Relaxed structures: P-43m Cu3TaSe4(100) on Pm-3m LaAlO3(100)

2 cells of Cu3TaSe4(100) on 4 of LaAlO3(100), with [011] along [010]; the film is strained by −5.0% and −5.0% in the plane and +2.9% along its normal. The learned potential PET-MAD placed the film on the substrate, for up to three pairs of terminations. DFT then relaxed up to 6 Å on each side of the interface, with the rest of the substrate held and the rest of the film rigid, and the same atoms of each slab alone.

The interface (20 Al, 24 Cu, 20 La, 60 O, 32 Se and 8 Ta atoms), relaxed in r2SCAN+rVV10:
164
Lattice="7.5497 0 0 0 7.5497 0 0 0 56" pbc="T T F"
Al 5.663 1.917 7.344
O 0.111 2.016 7.29
O 3.663 2.019 7.289
O 0.109 5.532 7.29
O 3.662 5.53 7.29
Al 5.663 5.633 7.344
O 5.662 7.549 7.302
Al 1.887 1.713 7.449
O 5.663 3.774 7.391
Al 1.886 5.838 7.45
O 1.888 0 7.579
La 3.849 0.001 9.171
La 7.475 0.002 9.17
O 5.661 1.831 9.186
O 1.887 2.134 9.194
La 3.841 3.777 9.165
La 7.483 3.776 9.165
O 1.887 5.41 9.193
O 5.661 5.715 9.187
O 5.661 3.774 11.044
O 1.886 7.548 10.959
Al 1.888 1.913 11.077
O 3.782 1.868 11.075
Al 5.662 1.879 11.095
O 7.543 1.874 11.075
Al 1.888 5.634 11.077
O 3.781 5.678 11.074
Al 5.662 5.668 11.095
O 7.543 5.672 11.074
O 5.666 7.549 11.104
O 1.892 3.774 11.21
La 0 0 12.957
La 3.775 0 12.957
O 1.887 1.887 12.957
O 5.662 1.887 12.957
La 0 3.775 12.957
La 3.775 3.775 12.957
O 1.887 5.662 12.957
O 5.662 5.662 12.957
O 1.887 0 14.845
O 5.662 0 14.845
O 0 1.887 14.845
Al 1.887 1.887 14.845
O 3.775 1.887 14.845
Al 5.662 1.887 14.845
O 1.887 3.775 14.845
O 5.662 3.775 14.845
O 0 5.662 14.845
Al 1.887 5.662 14.845
O 3.775 5.662 14.845
Al 5.662 5.662 14.845
La 0 0 16.732
La 3.775 0 16.732
O 1.887 1.887 16.732
O 5.662 1.887 16.732
La 0 3.775 16.732
La 3.775 3.775 16.732
O 1.887 5.662 16.732
O 5.662 5.662 16.732
O 1.887 0 18.619
O 5.662 0 18.619
O 0 1.887 18.619
Al 1.887 1.887 18.619
O 3.775 1.887 18.619
Al 5.662 1.887 18.619
O 1.887 3.775 18.619
O 5.662 3.775 18.619
O 0 5.662 18.619
Al 1.887 5.662 18.619
O 3.775 5.662 18.619
Al 5.662 5.662 18.619
La 3.793 0.005 20.498
La 7.526 0.004 20.492
O 5.669 1.848 20.524
O 1.885 2.009 20.515
La 3.775 3.773 20.512
La 7.546 3.772 20.511
O 1.89 5.543 20.517
O 5.666 5.705 20.514
O 1.845 0.006 22.133
O 5.623 3.777 22.319
O 3.768 1.834 22.429
Al 1.891 1.859 22.397
O 0.004 5.626 22.415
Al 5.665 5.635 22.425
Al 1.891 5.693 22.397
O 3.777 5.707 22.406
O 5.704 0.001 22.454
O 0.012 1.919 22.454
Al 5.664 1.919 22.465
O 1.931 3.766 22.608
O 1.89 6.039 24.246
La 0.011 7.506 24.202
La 3.793 7.509 24.215
O 1.899 1.434 24.294
La 0.054 3.82 24.346
O 5.662 5.627 24.34
O 5.647 1.953 24.37
La 3.748 3.817 24.354
O 1.893 3.741 25.586
Cu 1.89 1.881 26.212
Se 3.882 1.61 27.448
Se 7.447 1.601 27.443
Se 0.048 5.46 27.396
Se 3.726 5.468 27.398
Cu 0.015 3.558 28.844
Cu 3.753 3.567 28.848
Ta 1.888 1.63 28.908
Ta 5.663 5.433 28.854
Cu 0.021 7.28 28.948
Cu 3.765 7.289 28.95
Se 5.66 3.447 30.312
Se 1.883 3.612 30.342
Se 1.892 7.244 30.415
Se 5.668 7.358 30.39
Cu 1.889 1.675 31.775
Cu 5.664 5.379 31.752
Se 7.489 1.643 33.172
Se 3.84 1.651 33.171
Se 0.065 5.426 33.171
Se 3.714 5.418 33.172
Ta 1.89 1.643 34.648
Cu 0.004 3.534 34.645
Ta 5.665 5.418 34.648
Cu 3.779 7.309 34.645
Cu 3.774 3.535 34.656
Cu 7.549 7.31 34.656
Se 5.667 3.469 36.124
Se 1.882 3.595 36.126
Se 1.892 7.244 36.124
Se 5.657 7.37 36.126
Cu 1.887 1.645 37.541
Cu 5.661 5.42 37.541
Se 7.489 1.643 38.957
Se 3.84 1.651 38.956
Se 0.065 5.426 38.956
Se 3.714 5.418 38.957
Ta 1.89 1.643 40.432
Cu 0.004 3.534 40.429
Cu 3.774 3.535 40.44
Ta 5.665 5.418 40.432
Cu 3.779 7.309 40.429
Cu 7.549 7.31 40.44
Se 5.667 3.469 41.908
Se 1.882 3.595 41.91
Se 1.892 7.244 41.908
Se 5.657 7.37 41.91
Cu 1.887 1.645 43.325
Cu 5.661 5.42 43.325
Se 0.081 5.419 44.685
Se 3.698 5.415 44.69
Se 3.834 1.641 44.761
Se 7.494 1.643 44.766
Ta 5.667 5.415 46.133
Cu 0.055 3.577 46.202
Cu 3.735 3.571 46.205
Cu 0.051 7.26 46.205
Cu 3.733 7.26 46.201
Ta 1.892 1.641 46.27
Se 5.667 3.423 47.646
Se 5.661 7.409 47.644
Se 1.891 3.568 47.719
Se 1.891 7.263 47.72
Cu 5.631 5.416 48.768

The strained slab of P-43m Cu3TaSe4(100) alone (24 Cu, 32 Se and 8 Ta atoms), relaxed in r2SCAN+rVV10:
64
Lattice="7.5497 0 0 0 7.5497 0 0 0 35.84" pbc="T T F"
Cu 1.891 1.673 6.705
Se 3.731 5.438 7.741
Se 0.049 5.457 7.741
Se 3.886 1.662 7.817
Se 7.445 1.683 7.816
Ta 5.665 5.447 9.184
Ta 1.89 1.672 9.336
Cu 0.06 3.618 9.257
Cu 3.74 3.597 9.257
Cu 0.039 7.298 9.256
Cu 3.72 7.277 9.257
Se 5.674 3.494 10.69
Se 5.656 7.4 10.691
Se 1.899 3.644 10.778
Se 1.88 7.25 10.777
Cu 5.664 5.447 12.109
Cu 1.889 1.672 12.153
Se 3.84 1.676 13.541
Se 7.489 1.669 13.542
Se 3.714 5.444 13.542
Se 0.065 5.451 13.541
Ta 1.89 1.669 15.018
Cu 0.004 3.559 15.015
Cu 3.774 3.561 15.025
Ta 5.665 5.444 15.018
Cu 3.779 7.334 15.015
Cu 7.549 7.335 15.025
Se 5.667 3.495 16.494
Se 1.883 3.62 16.495
Se 1.892 7.27 16.494
Se 5.658 7.395 16.495
Cu 1.887 1.671 17.911
Cu 5.662 5.446 17.911
Se 3.84 1.676 19.325
Se 7.489 1.669 19.326
Se 3.714 5.444 19.326
Se 0.065 5.451 19.325
Ta 1.89 1.669 20.802
Cu 0.004 3.559 20.799
Cu 3.774 3.561 20.809
Ta 5.665 5.444 20.802
Cu 3.779 7.334 20.799
Cu 7.549 7.335 20.809
Se 5.667 3.495 22.278
Se 1.883 3.62 22.279
Se 1.892 7.27 22.278
Se 5.658 7.395 22.279
Cu 1.887 1.671 23.695
Cu 5.662 5.446 23.695
Se 3.835 1.667 25.131
Se 7.494 1.668 25.136
Se 0.081 5.444 25.054
Se 3.698 5.44 25.06
Ta 5.667 5.441 26.503
Ta 1.892 1.666 26.64
Cu 0.055 3.603 26.572
Cu 3.735 3.597 26.574
Cu 0.051 7.286 26.575
Cu 3.733 7.285 26.571
Se 5.667 3.449 28.016
Se 5.661 7.434 28.013
Se 1.892 3.594 28.089
Se 1.891 7.288 28.09
Cu 5.631 5.441 29.138

The interface (20 Al, 24 Cu, 20 La, 60 O, 32 Se and 8 Ta atoms), relaxed in r2SCAN+rVV10:
164
Lattice="7.5497 0 0 0 7.5497 0 0 0 56" pbc="T T F"
O 5.663 3.775 6.712
O 1.887 1.883 8.017
La 3.934 3.773 8.005
La 7.397 3.777 8.003
O 1.878 5.673 8.018
O 5.656 1.515 8.166
O 5.662 6.032 8.167
La 3.807 -0.001 8.285
La 7.521 7.549 8.285
O 5.663 3.773 9.797
Al 1.887 1.929 9.948
Al 1.886 5.62 9.949
O 1.889 0 9.983
O 0 1.873 9.998
O 3.774 1.874 10.001
Al 5.662 1.863 10.027
O 0 5.674 10.003
O 3.774 5.673 9.999
Al 5.662 5.685 10.028
O 1.887 3.775 10.083
O 5.662 7.548 10.289
La 0.033 0.003 11.921
La 3.739 0.002 11.92
O 1.886 1.855 11.897
O 5.664 2.01 11.899
La 0.015 3.777 11.89
La 3.756 3.777 11.889
O 5.661 5.537 11.898
O 1.888 5.694 11.897
O 1.887 0 13.786
O 5.662 0 13.786
O 0 1.887 13.786
Al 1.887 1.887 13.786
O 3.775 1.887 13.786
Al 5.662 1.887 13.786
O 1.887 3.775 13.786
O 5.662 3.775 13.786
O 0 5.662 13.786
Al 1.887 5.662 13.786
O 3.775 5.662 13.786
Al 5.662 5.662 13.786
La 0 0 15.673
La 3.775 0 15.673
O 1.887 1.887 15.673
O 5.662 1.887 15.673
La 0 3.775 15.673
La 3.775 3.775 15.673
O 1.887 5.662 15.673
O 5.662 5.662 15.673
O 1.887 0 17.561
O 5.662 0 17.561
O 0 1.887 17.561
Al 1.887 1.887 17.561
O 3.775 1.887 17.561
Al 5.662 1.887 17.561
O 1.887 3.775 17.561
O 5.662 3.775 17.561
O 0 5.662 17.561
Al 1.887 5.662 17.561
O 3.775 5.662 17.561
Al 5.662 5.662 17.561
La 0 0 19.448
La 3.775 0 19.448
O 1.887 1.887 19.448
O 5.662 1.887 19.448
La 0 3.775 19.448
La 3.775 3.775 19.448
O 1.887 5.662 19.448
O 5.662 5.662 19.448
O 5.669 3.775 21.223
O 1.894 0 21.288
Al 1.887 1.874 21.322
O 3.776 1.879 21.337
Al 5.662 1.916 21.345
O 7.548 1.867 21.337
Al 5.662 5.634 21.345
Al 1.887 5.676 21.322
O 3.776 5.671 21.337
O 7.548 5.684 21.338
O 1.881 3.775 21.371
O 5.656 0 21.476
La 0.041 0 23.248
La 3.733 0 23.25
O 1.887 1.809 23.217
La 0.042 3.775 23.238
La 3.731 3.775 23.238
O 1.887 5.741 23.216
O 5.662 2.135 23.26
O 5.662 5.416 23.26
O 5.663 0 24.852
O 1.888 3.776 24.965
O 1.886 0.001 25.086
Al 5.662 1.714 25.051
Al 1.887 1.975 25.054
O 3.853 1.999 25.089
O 7.471 2.001 25.09
O 7.471 5.549 25.09
Al 1.887 5.576 25.054
O 3.853 5.551 25.09
Al 5.662 5.836 25.051
Cu 1.885 0.005 26.955
Se 5.655 1.842 27.943
Se 5.666 5.722 27.944
Se 1.88 1.998 28.112
Se 1.892 5.563 28.114
Ta 5.661 3.782 29.402
Cu 7.477 1.839 29.487
Cu 3.832 1.851 29.487
Cu 3.845 5.725 29.488
Cu 7.489 5.713 29.488
Ta 1.886 0.007 29.588
Se 0.049 3.776 30.916
Se 3.722 3.787 30.916
Se 3.87 0.013 31.021
Se 7.451 0.002 31.021
Cu 5.66 3.782 32.343
Cu 1.886 0.007 32.402
Se 5.658 1.832 33.782
Se 1.89 1.958 33.781
Se 1.883 5.607 33.782
Se 5.665 5.733 33.781
Ta 1.883 0.008 35.257
Cu 3.775 1.892 35.265
Cu 7.548 1.897 35.254
Ta 5.658 3.783 35.257
Cu 0 5.667 35.265
Cu 3.773 5.672 35.254
Se 3.834 0.001 36.735
Se 7.484 0.01 36.733
Se 0.06 3.776 36.735
Se 3.709 3.785 36.733
Cu 1.885 0.005 38.15
Cu 5.66 3.78 38.15
Se 5.658 1.832 39.566
Se 1.89 1.958 39.565
Se 1.883 5.607 39.566
Se 5.665 5.733 39.565
Ta 1.883 0.008 41.041
Cu 3.775 1.892 41.049
Cu 7.548 1.897 41.038
Ta 5.658 3.783 41.041
Cu 0 5.667 41.049
Cu 3.773 5.672 41.038
Se 3.834 0.001 42.519
Se 7.484 0.01 42.517
Se 0.06 3.776 42.519
Se 3.709 3.785 42.517
Cu 1.885 0.005 43.934
Cu 5.66 3.78 43.934
Se 5.654 1.816 45.3
Se 5.658 5.749 45.294
Se 1.881 1.953 45.37
Se 1.882 5.612 45.375
Ta 5.654 3.785 46.742
Cu 3.811 1.853 46.814
Cu 7.499 1.851 46.81
Cu 3.817 5.723 46.811
Cu 7.5 5.719 46.814
Ta 1.88 0.01 46.879
Se 3.808 0.01 48.328
Se 7.502 0.009 48.329
Se 0.098 3.779 48.253
Se 3.663 3.785 48.255
Cu 5.655 3.749 49.377

The interface (20 Al, 24 Cu, 20 La, 60 O, 32 Se and 8 Ta atoms), relaxed in r2SCAN+rVV10:
164
Lattice="7.5497 0 0 0 7.5497 0 0 0 57.6" pbc="T T F"
O 5.934 1.886 7.288
O 5.935 5.662 7.288
La 7.214 0.001 7.499
La 7.213 3.775 7.498
O 1.81 0 8.979
O 1.813 3.774 8.981
O 0.097 1.887 9.134
Al 5.506 1.888 9.131
O 0.097 5.66 9.133
Al 5.505 5.664 9.131
O 5.719 0 9.272
Al 1.943 1.887 9.317
O 5.716 3.775 9.271
Al 1.943 5.662 9.317
O 3.734 1.888 9.373
O 3.733 5.665 9.371
La 3.81 0.002 11.063
La 7.515 0.005 11.097
O 1.842 1.884 11.118
O 5.708 1.887 11.084
La 3.811 3.779 11.061
La 7.513 3.778 11.096
O 1.843 5.661 11.118
O 5.706 5.66 11.084
O 1.887 0 12.983
O 5.662 0 12.983
O 0 1.887 12.983
Al 1.887 1.887 12.983
O 3.775 1.887 12.983
Al 5.662 1.887 12.983
O 1.887 3.775 12.983
O 5.662 3.775 12.983
O 0 5.662 12.983
Al 1.887 5.662 12.983
O 3.775 5.662 12.983
Al 5.662 5.662 12.983
La 0 0 14.87
La 3.775 0 14.87
O 1.887 1.887 14.87
O 5.662 1.887 14.87
La 0 3.775 14.87
La 3.775 3.775 14.87
O 1.887 5.662 14.87
O 5.662 5.662 14.87
O 1.887 0 16.757
O 5.662 0 16.757
O 0 1.887 16.757
Al 1.887 1.887 16.757
O 3.775 1.887 16.757
Al 5.662 1.887 16.757
O 1.887 3.775 16.757
O 5.662 3.775 16.757
O 0 5.662 16.757
Al 1.887 5.662 16.757
O 3.775 5.662 16.757
Al 5.662 5.662 16.757
La 0 0 18.645
La 3.775 0 18.645
O 1.887 1.887 18.645
O 5.662 1.887 18.645
La 0 3.775 18.645
La 3.775 3.775 18.645
O 1.887 5.662 18.645
O 5.662 5.662 18.645
O 1.904 0.001 20.544
O 5.648 0.001 20.528
Al 1.889 1.887 20.535
O 3.771 1.907 20.501
Al 5.662 1.887 20.526
O 5.684 3.775 20.529
O 3.772 5.644 20.514
O 0.007 5.681 20.543
Al 1.886 5.665 20.537
Al 5.668 5.664 20.523
O 0.005 1.871 20.56
O 1.869 3.776 20.55
O 1.961 1.885 22.441
O 5.584 1.889 22.406
La 3.744 3.782 22.399
O 1.943 5.67 22.446
O 5.622 5.663 22.397
La 3.744 7.546 22.409
La 0.034 3.779 22.46
La 0.037 7.549 22.462
O 7.51 1.894 24.146
O 1.949 0.005 24.25
Al 5.711 1.885 24.206
O 1.957 3.779 24.235
Al 5.728 5.667 24.196
O 7.508 5.66 24.164
Al 1.754 1.892 24.356
Al 1.734 5.665 24.399
O 3.898 5.667 24.401
O 5.584 0.004 24.51
O 3.86 1.882 24.456
O 5.577 3.772 24.509
La 3.534 3.815 26.008
La 3.513 7.508 26.034
O 2.088 1.906 26.217
O 2.181 5.668 26.216
Cu 1.226 2.098 27.832
Se 4.816 4.048 28.997
Se 1.006 4.111 28.983
Se 0.929 0.168 29.1
Se 4.742 0.407 29.055
Cu 2.85 0.293 30.528
Ta 0.955 2.182 30.524
Cu 2.907 4.032 30.451
Cu 6.674 4.111 30.493
Ta 4.744 5.975 30.464
Cu 6.583 0.35 30.573
Se 2.787 5.921 31.943
Se 2.93 2.186 31.985
Se 6.553 2.248 32.012
Se 6.687 5.982 31.972
Cu 0.977 2.203 33.389
Cu 4.727 5.968 33.363
Se 0.969 0.249 34.784
Se 4.751 0.375 34.783
Se 4.744 4.024 34.784
Se 0.976 4.15 34.783
Cu 2.859 0.315 36.257
Cu 6.636 0.309 36.267
Ta 0.969 2.2 36.259
Cu 2.861 4.084 36.267
Cu 6.634 4.089 36.257
Ta 4.744 5.975 36.259
Se 2.921 2.193 37.737
Se 6.57 2.202 37.736
Se 2.795 5.977 37.736
Se 6.696 5.968 37.737
Cu 0.971 2.197 39.153
Cu 4.746 5.972 39.153
Se 0.969 0.249 40.568
Se 4.751 0.375 40.567
Se 4.744 4.024 40.568
Se 0.976 4.15 40.567
Cu 2.859 0.315 42.041
Ta 0.969 2.2 42.044
Cu 6.634 4.089 42.041
Ta 4.744 5.975 42.044
Cu 6.636 0.309 42.051
Cu 2.861 4.084 42.051
Se 2.921 2.193 43.521
Se 6.57 2.202 43.52
Se 2.795 5.977 43.52
Se 6.696 5.968 43.521
Cu 0.971 2.197 44.937
Cu 4.746 5.972 44.937
Se 4.744 0.392 46.296
Se 4.74 4.008 46.302
Se 0.969 0.254 46.378
Se 0.967 4.145 46.373
Ta 4.741 5.977 47.745
Cu 2.903 0.365 47.813
Cu 6.586 0.361 47.817
Cu 2.897 4.045 47.816
Cu 6.585 4.043 47.812
Ta 0.966 2.202 47.881
Se 2.894 2.202 49.331
Se 6.588 2.201 49.331
Se 2.749 5.977 49.257
Se 6.734 5.971 49.255
Cu 4.742 5.942 50.38
